Relaxed structures from a DFT study of a regular Si-Si bond near the interface of SiO2 on Si(001) (model 2)

They can include metastable forms and reference structures, such as a clean host or a free molecule. Learned potentials proposed many of the starting structures, and made any amorphous part.

A reaction's end (H8O85Si167), relaxed in HSE06:
260
Lattice="12.1738 0 0 0 12.1738 0 0.0833 -0.0539 29.9199" pbc="T T T"
H 12.091 8.165 0.058
Si 9.041 6.941 0.217
Si 7.02 10.744 0.541
Si 4.1 5.251 0.679
O 7.829 7.923 0.677
Si 0.926 0.403 0.824
O 8.592 5.569 0.94
Si 10.046 3.007 1.097
O 3.884 6.801 1.076
Si 11.138 7.747 1.098
H 3.519 1.225 1.159
Si 4.906 1.753 1.235
Si 0.005 4.096 1.229
O 2.039 11.427 1.156
Si 10.905 11.637 1.269
Si 7.305 8.843 1.946
O 2.982 9.1 1.891
Si 6.147 0.048 2.216
Si 8.729 4.588 2.243
Si 1.124 2.335 2.294
Si 4.735 3.756 2.374
Si 3.538 7.655 2.421
Si 9.918 1.147 2.485
Si 12.04 6.067 2.469
Si 10.986 9.649 2.47
Si 2.509 10.562 2.458
Si 6.733 4.271 3.538
Si 5.583 8.008 3.512
Si 7.926 0.66 3.635
Si 9.023 9.19 3.62
Si 4.352 11.495 3.613
Si 2.95 3.002 3.673
Si 1.788 6.677 3.699
Si 10.265 5.459 3.825
Si 0.631 10.219 3.826
Si 11.643 1.813 3.871
Si 6.127 6.129 4.891
Si 3.675 1.163 4.966
Si 7.304 2.477 4.986
Si 2.386 4.837 5.04
Si 9.632 7.353 5.04
Si 4.936 9.718 5.017
Si 8.488 10.995 5.014
Si 0.044 12.105 5.12
Si 10.969 3.655 5.152
Si 1.218 8.428 5.164
Si 5.482 1.83 6.339
Si 4.287 5.48 6.293
Si 1.891 0.562 6.404
Si 9.109 3.033 6.416
Si 7.852 6.705 6.397
Si 11.496 7.887 6.423
Si 3.1 9.094 6.395
Si 6.702 10.362 6.399
Si 10.334 11.539 6.393
Si 0.615 4.272 6.475
Si 6.092 0.015 7.726
Si 9.739 1.193 7.746
Si 4.88 3.662 7.699
Si 8.5 4.874 7.75
Si 3.678 7.27 7.729
Si 1.25 2.399 7.754
Si 12.14 6.09 7.803
Si 7.278 8.533 7.756
Si 10.936 9.729 7.768
Si 2.48 10.92 7.76
Si 7.921 0.584 9.09
Si 11.584 1.779 9.097
Si 3.067 3.041 9.094
Si 6.687 4.249 9.105
Si 10.317 5.462 9.137
Si 1.831 6.716 9.102
Si 5.463 7.916 9.111
Si 9.108 9.122 9.11
Si 0.62 10.332 9.097
Si 4.288 11.574 9.102
Si 7.292 2.389 10.439
Si 10.945 3.599 10.44
Si 2.442 4.877 10.433
Si 3.667 1.21 10.468
Si 6.102 6.099 10.451
Si 9.727 7.318 10.47
Si 1.225 8.535 10.486
Si 4.869 9.756 10.463
Si 8.528 10.95 10.47
Si 12.195 12.136 10.486
Si 1.857 0.576 11.844
Si 5.49 1.79 11.835
Si 9.119 2.958 11.785
Si 0.601 4.253 11.76
Si 4.276 5.484 11.785
Si 7.912 6.729 11.826
Si 11.545 7.94 11.832
Si 3.046 9.188 11.838
Si 6.694 10.367 11.809
Si 10.366 11.51 11.846
Si 1.244 2.448 13.111
Si 4.912 3.659 13.134
Si 8.505 4.821 13.058
Si 12.122 6.068 13.103
Si 3.693 7.336 13.107
Si 9.717 1.141 13.187
Si 7.353 8.602 13.183
Si 6.032 12.122 13.228
Si 10.983 9.729 13.292
Si 2.437 10.956 13.305
Si 1.806 6.739 14.338
Si 11.594 1.818 14.434
Si 3.093 3.036 14.448
Si 10.272 5.412 14.435
Si 6.746 4.265 14.488
Si 5.523 7.962 14.475
Si 7.87 0.506 14.554
Si 9.135 9.163 14.663
Si 0.611 10.369 14.715
Si 4.265 11.504 14.714
Si 2.556 4.973 15.634
Si 7.392 2.428 15.797
Si 10.959 3.609 15.788
Si 6.364 6.205 15.771
Si 9.409 7.108 15.818
Si 3.662 1.289 15.919
Si 1.169 8.375 15.903
Si 12.16 0.156 15.975
Si 4.858 9.572 16.076
Si 8.489 10.977 16.114
O 7.878 6.654 16.392
Si 0.627 4.513 16.908
Si 4.226 6.042 16.968
Si 5.558 1.996 17.15
Si 11.506 7.327 17.051
Si 10.11 0.256 17.192
Si 9.32 2.558 17.152
Si 3.205 8.224 17.233
Si 1.788 0.95 17.307
O 0.071 5.944 17.491
Si 6.736 9.985 17.506
O 5.301 3.354 18.004
O 6.008 0.875 18.226
H 2.158 12.008 18.213
O 11.334 8.168 18.423
Si 1.457 3.041 18.483
O 8.989 3.207 18.629
Si 4.27 4.422 18.644
O 2.985 8.508 18.844
O 2.893 3.636 18.998
Si 6.024 11.638 18.992
O 9.896 10.192 19.176
Si 7.277 8.435 19.314
O 8.835 7.879 19.365
Si 10.493 11.682 19.369
O 10.29 5.424 19.538
O 6.274 7.153 19.488
Si 10.255 8.669 19.484
H 9.477 5.936 19.581
O 4.542 11.396 19.611
O 0.49 2.952 19.779
O 12.061 11.706 19.829
O 4.896 4.955 20.035
Si 8.893 3.204 20.246
O 7.081 11.717 20.216
H 10.811 5.74 20.286
Si 2.94 8.326 20.451
H 7.086 9.247 20.535
O 9.655 0.105 20.614
O 7.886 1.993 20.636
Si 5.385 6.375 20.619
O 2.327 0.022 20.786
O 10.312 2.863 20.937
O 4.07 7.269 20.949
O 1.448 7.904 20.916
O 10.98 8.608 20.915
Si 3.656 11.274 20.949
Si 8.128 0.456 21.034
O 8.186 4.479 20.977
Si 11.892 2.758 21.174
O 3.243 9.735 21.157
Si 0.75 12.114 21.15
O 0.184 1.324 21.749
Si 12.209 7.911 21.695
O 11.736 6.366 21.806
O 6.29 6.005 21.917
O 4.539 11.704 22.222
O 0.108 3.855 22.28
Si 7.295 4.781 22.302
O 0.621 10.986 22.272
H 7.958 0.217 22.469
O 6.513 3.437 22.764
Si 12 5.273 22.963
O 0.101 8.639 23.143
Si 12.207 10.212 23.541
O 8.218 5.208 23.572
O 1.127 5.779 23.742
Si 4.59 -0.009 23.762
O 4.951 1.556 23.754
O 10.696 10.739 23.789
O 10.779 5.301 23.997
Si 6.077 2.641 24.101
O 3.14 11.898 24.422
Si 9.394 4.789 24.608
O 5.707 11.378 24.605
O 9.532 3.179 24.741
O 7.313 1.871 24.825
O 0.958 10.485 24.844
O 8.197 10.616 24.782
O 3.21 5.225 25.039
O 5.588 6.338 24.968
O 6.308 8.864 24.959
Si 9.711 11.091 25.023
O 5.438 3.723 25.103
O 9.634 0.534 25.21
Si 1.629 5.404 25.215
Si 6.713 10.377 25.348
Si 8.814 1.915 25.438
Si 4.717 5.089 25.514
Si 2.367 10.973 25.485
O 0.951 3.982 25.635
Si 6.023 7.59 25.889
O 3.282 9.705 25.894
O 9.169 5.468 26.064
O 1.251 6.625 26.21
O 10.304 10.192 26.225
O 2.885 2.444 26.559
O 7.348 7.238 26.74
O 0.426 1.564 26.846
Si 1.359 2.91 26.787
O 4.825 7.902 26.925
O 2.114 11.759 26.867
O 8.758 2.211 27.022
O 6.644 10.539 26.975
O 4.713 5.153 27.128
H 3.602 2.632 27.17
Si 8.252 6.018 27.28
Si 3.709 8.994 27.291
O 12.002 8.51 27.505
Si 1.07 7.435 27.6
Si 11.112 9.88 27.576
Si 0.883 0.231 27.679
O 7.284 4.802 27.76
O 2.406 8.294 27.938
O 11.989 11.211 27.863
O 5.406 2.908 28.093
O 1.152 3.697 28.165
Si 5.753 4.497 28.159
O 5.479 0.283 28.278
O 4.407 10.041 28.321
Si 5.817 10.86 28.358
O 9.277 0.157 28.518
Si 8.858 1.718 28.541
O 9.122 6.579 28.529
O 0.899 6.281 28.74
O 9.988 9.792 28.761
Si 5.841 1.663 29.048
O 1.266 0.728 29.174
O 7.434 1.808 29.29
Si 1.296 4.796 29.315
O 9.845 2.654 29.41
O 5.474 5.113 29.615
Si 9.384 11.093 29.595
O 2.857 4.744 29.789

A reaction's end (H8O85Si167), relaxed in HSE06:
260
Lattice="12.1738 0 0 0 12.1738 0 0.0833 -0.0539 29.9199" pbc="T T T"
H 12.079 8.149 0.062
Si 9.033 6.936 0.228
Si 7.018 10.739 0.542
Si 4.091 5.241 0.676
O 7.818 7.917 0.683
Si 0.921 0.397 0.822
O 8.579 5.562 0.947
H 3.515 1.222 1.144
Si 10.04 3.001 1.101
O 3.86 6.788 1.079
Si 11.128 7.74 1.107
Si 4.902 1.748 1.231
Si 12.173 4.092 1.23
O 2.03 11.418 1.16
Si 10.899 11.632 1.27
O 2.966 9.089 1.898
Si 7.292 8.838 1.95
Si 6.136 0.042 2.216
Si 8.717 4.579 2.247
Si 1.114 2.328 2.296
Si 4.726 3.749 2.375
Si 3.522 7.642 2.426
Si 9.907 1.139 2.487
Si 12.027 6.058 2.477
Si 10.974 9.644 2.474
Si 2.497 10.553 2.463
Si 6.721 4.263 3.545
Si 5.568 7.998 3.514
Si 7.913 0.655 3.638
Si 9.01 9.184 3.624
Si 4.34 11.486 3.615
Si 2.94 2.994 3.676
Si 1.772 6.665 3.708
Si 10.251 5.448 3.832
Si 0.617 10.211 3.831
Si 11.632 1.804 3.874
Si 6.111 6.121 4.898
Si 3.661 1.154 4.971
Si 7.29 2.468 4.994
Si 2.369 4.824 5.049
Si 9.614 7.345 5.043
Si 4.918 9.707 5.019
Si 8.471 10.989 5.016
Si 0.03 12.096 5.126
Si 10.953 3.643 5.159
Si 1.197 8.417 5.168
Si 5.467 1.82 6.348
Si 4.269 5.472 6.301
Si 1.877 0.552 6.411
Si 9.094 3.022 6.427
Si 7.836 6.699 6.405
Si 11.474 7.88 6.428
Si 3.078 9.083 6.396
Si 6.685 10.351 6.399
Si 10.314 11.534 6.396
Si 0.595 4.257 6.485
Si 6.077 -0.002 7.73
Si 4.859 3.653 7.706
Si 3.654 7.263 7.737
Si 9.723 1.182 7.762
Si 1.226 2.381 7.766
Si 8.483 4.865 7.756
Si 12.116 6.08 7.807
Si 7.26 8.528 7.766
Si 10.906 9.723 7.769
Si 2.458 10.905 7.764
Si 7.905 0.557 9.1
Si 11.564 1.764 9.126
Si 3.041 3.034 9.1
Si 6.67 4.237 9.109
Si 10.298 5.455 9.148
Si 1.802 6.714 9.107
Si 5.441 7.91 9.117
Si 9.087 9.116 9.126
Si 0.584 10.333 9.094
Si 4.271 11.553 9.101
Si 7.268 2.364 10.432
Si 2.404 4.871 10.436
Si 6.081 6.091 10.448
Si 3.64 1.188 10.455
Si 10.927 3.597 10.458
Si 9.704 7.31 10.484
Si 1.179 8.541 10.478
Si 4.859 9.748 10.48
Si 8.519 10.937 10.506
Si 12.165 12.112 10.52
Si 5.462 1.749 11.814
Si 9.094 2.925 11.777
Si 0.57 4.274 11.796
Si 4.247 5.474 11.768
Si 7.886 6.712 11.833
Si 11.514 7.945 11.85
Si 2.995 9.209 11.809
Si 6.69 10.339 11.847
Si 1.839 0.576 11.85
Si 10.351 11.476 11.916
Si 8.443 4.774 13.033
Si 3.612 7.344 13.043
Si 1.218 2.448 13.116
Si 4.856 3.612 13.086
Si 12.062 6.092 13.146
Si 9.713 1.146 13.218
Si 7.342 8.565 13.23
Si 6.03 12.114 13.245
Si 2.428 10.965 13.314
Si 10.948 9.675 13.383
Si 3.065 3.026 14.446
Si 6.667 4.198 14.436
Si 10.179 5.392 14.421
Si 1.783 6.771 14.354
Si 5.416 7.964 14.402
Si 11.588 1.852 14.471
Si 7.868 0.51 14.58
Si 0.623 10.382 14.748
Si 4.269 11.498 14.734
Si 9.104 9.082 14.8
Si 2.505 4.971 15.614
Si 6.08 6.122 15.632
Si 7.385 2.435 15.821
Si 10.957 3.67 15.815
H 11.13 7.339 15.779
Si 3.662 1.294 15.926
Si 9.097 6.894 15.881
Si 1.474 8.492 15.944
Si 12.164 0.18 16.002
Si 4.97 9.582 16.084
Si 8.519 11 16.147
O 7.511 6.645 16.276
Si 0.643 4.55 16.956
Si 4.136 6.011 16.97
Si 11.935 7.427 17.041
Si 10.117 0.301 17.221
Si 5.553 1.998 17.166
Si 9.332 2.621 17.165
Si 1.8 0.955 17.325
O 9.756 6.392 17.317
Si 3.395 8.271 17.272
Si 6.809 10.004 17.53
O 0.268 6.009 17.65
O 5.317 3.357 18.025
H 9.236 6.572 18.111
O 5.979 0.87 18.246
O 11.307 8.359 18.194
H 2.17 12.01 18.225
Si 1.483 3.043 18.497
O 9.081 3.349 18.637
Si 4.284 4.424 18.66
O 3.093 8.532 18.873
O 2.917 3.63 19.03
Si 6.024 11.631 19.006
O 9.864 10.226 19.233
Si 7.353 8.453 19.34
O 8.91 7.871 19.354
Si 10.316 8.706 19.401
Si 10.485 11.711 19.394
O 6.343 7.177 19.501
O 4.547 11.358 19.622
O 0.504 2.981 19.787
O 12.058 11.723 19.834
O 4.931 4.991 20.027
Si 8.903 3.216 20.242
O 7.074 11.731 20.239
Si 3.006 8.327 20.476
O 9.653 0.145 20.643
O 7.881 2.013 20.559
Si 5.45 6.395 20.625
H 7.199 9.255 20.57
O 2.335 0.032 20.778
O 11.127 8.591 20.769
O 10.334 2.91 20.914
O 1.532 7.83 20.908
Si 8.118 0.49 21.032
O 8.272 4.517 20.979
O 4.161 7.307 20.986
Si 3.657 11.274 20.961
Si 0.758 12.128 21.148
Si 11.912 2.78 21.182
O 3.229 9.744 21.2
Si 0.095 7.871 21.647
O 0.19 1.338 21.743
O 11.743 6.358 21.793
O 6.35 6.007 21.918
O 4.546 11.723 22.222
O 0.119 3.851 22.309
Si 7.361 4.793 22.304
O 0.634 11.008 22.272
H 7.938 0.316 22.474
O 6.584 3.434 22.742
Si 12.013 5.289 22.958
O 0.123 8.638 23.08
Si 12.226 10.198 23.519
O 8.257 5.213 23.59
O 4.987 1.568 23.741
O 1.149 5.785 23.736
Si 4.607 0.006 23.763
O 10.713 10.714 23.784
O 10.811 5.317 24.019
Si 6.12 2.65 24.082
O 3.159 11.914 24.429
Si 9.432 4.791 24.626
O 5.724 11.386 24.601
O 9.572 3.18 24.747
O 7.348 1.876 24.814
O 0.984 10.461 24.82
O 8.212 10.625 24.779
O 3.228 5.213 25.028
O 5.596 6.351 24.954
O 6.327 8.871 24.959
Si 9.732 11.085 25.016
O 5.476 3.74 25.072
O 9.666 0.53 25.199
Si 1.646 5.398 25.206
Si 6.728 10.384 25.347
Si 8.848 1.912 25.435
Si 4.738 5.093 25.497
Si 2.381 10.969 25.474
O 0.971 3.975 25.627
Si 6.038 7.594 25.884
O 3.304 9.707 25.884
O 9.193 5.457 26.085
O 1.269 6.614 26.21
O 10.316 10.186 26.222
O 2.89 2.435 26.588
O 7.362 7.23 26.732
O 0.432 1.559 26.842
Si 1.362 2.908 26.788
O 4.843 7.904 26.924
O 2.11 11.746 26.859
O 8.778 2.2 27.019
O 6.655 10.546 26.974
O 4.733 5.151 27.111
H 3.608 2.653 27.189
Si 8.263 6.014 27.287
Si 3.722 8.994 27.283
O 12.013 8.504 27.504
Si 1.083 7.43 27.596
Si 11.119 9.873 27.576
Si 0.887 0.225 27.676
O 7.293 4.8 27.769
O 2.418 8.294 27.927
O 11.991 11.207 27.866
O 5.408 2.91 28.092
O 1.128 3.699 28.16
Si 5.758 4.499 28.157
O 5.481 0.284 28.276
O 4.414 10.042 28.317
Si 5.822 10.863 28.356
O 9.274 0.147 28.518
Si 8.863 1.71 28.539
O 9.123 6.58 28.54
O 0.911 6.283 28.743
O 9.991 9.784 28.759
Si 5.843 1.664 29.046
O 1.268 0.72 29.172
O 7.436 1.808 29.282
Si 1.29 4.792 29.314
O 9.848 2.644 29.413
O 5.465 5.117 29.61
Si 9.384 11.083 29.593
O 2.854 4.724 29.78
